Mo2WRh5 (Amm2)

Mo2WRh5 was modelled from Mo3Rh5 (Amm2; itself a constructed crystal) by replacing 33.3% of the Mo by W in an ordered pattern.

The geometry is from r2SCAN (our DFT code, 500 eV cutoff) under symmetry constraints. Values from the hybrid HSE06 (our DFT code), PBEsol (our DFT code) and the hybrid HISS+SOC (our DFT code) follow a separate relaxation.

Computing times, on virtual CPUs of a shared AMD EPYC server
Method | k-points | One run
r2SCAN (our DFT code) | 9×9×9 | 2.4 min on 1 CPU
PBEsol (our DFT code) | 9×9×9 | 1.8 min on 1 CPU
r2SCAN-L (VASP) | 9×9×9 | not given
r2SCAN+SOC (our DFT code) | 9×9×9 | 2.4 min on 2 CPUs
HSE06 (our DFT code) | 7×7×7 | 72 s on 6 CPUs
HISS+SOC (our DFT code) | 7×7×7 | 4.4 min on 16 CPUs
One run is the wall time to compute the 8-atom cell from scratch, at fixed geometry with those k-points, plus any analysis of its bands, orbitals and charges, which differs between methods.

HSE06 tends to make a metal's bands too wide and its moments too large, so a GGA is often nearer to measurement. HISS+SOC tends to make a metal's bands too wide and its moments too large, so a GGA is often nearer to measurement. HISS is a doubly range-separated hybrid on PBE, with exact exchange only at middle range. The density of states is a broadened average over interpolated bands, and can be 20% or more from the value at the Fermi level itself.

data_Mo2WRh5
_symmetry_space_group_name_H-M 'Amm2'
_symmetry_Int_Tables_number 38
_cell_length_a 4.373
_cell_length_b 5.464
_cell_length_c 9.556
_cell_angle_alpha 90
_cell_angle_beta 90
_cell_angle_gamma 90
loop_
_atom_site_label
_atom_site_fract_x
_atom_site_fract_y
_atom_site_fract_z
W1 0 0 0.0003
Mo1 0 0 0.5043
Mo2 0.5 0 0.3345
Rh1 0.5 0 0.8361
Rh2 0 0.2511 0.2556
Rh3 0.5 0.248 0.0871

At 0 K, r2SCAN finds no imaginary vibration at the zone centre. Its r2SCAN energy of mixing from Mo3Rh5 and W3Rh5 in the Amm2 structure is −6 meV/atom.

Formation energy (eV/atom): r2SCAN gives −0.216, HSE06 gives −0.268, PBEsol gives −0.239
Volume per atom (Å³): r2SCAN gives 14.27, HSE06 gives 14.04, PBEsol gives 14.06, HISS+SOC gives 13.91
Bulk modulus (GPa): PBEsol gives 306
Density of states within 0.4 eV of E_F (states/eV per atom): r2SCAN gives 0.74, HSE06 gives 0.54, PBEsol gives 0.77, HISS+SOC gives 0.47
Shear modulus (GPa): PBEsol gives 160
Debye temperature from elasticity (K): PBEsol gives 480

It has no band gap in r2SCAN, and the states at the Fermi level are mainly Rh d and Mo d. It has none in HSE06 or HISS+SOC either.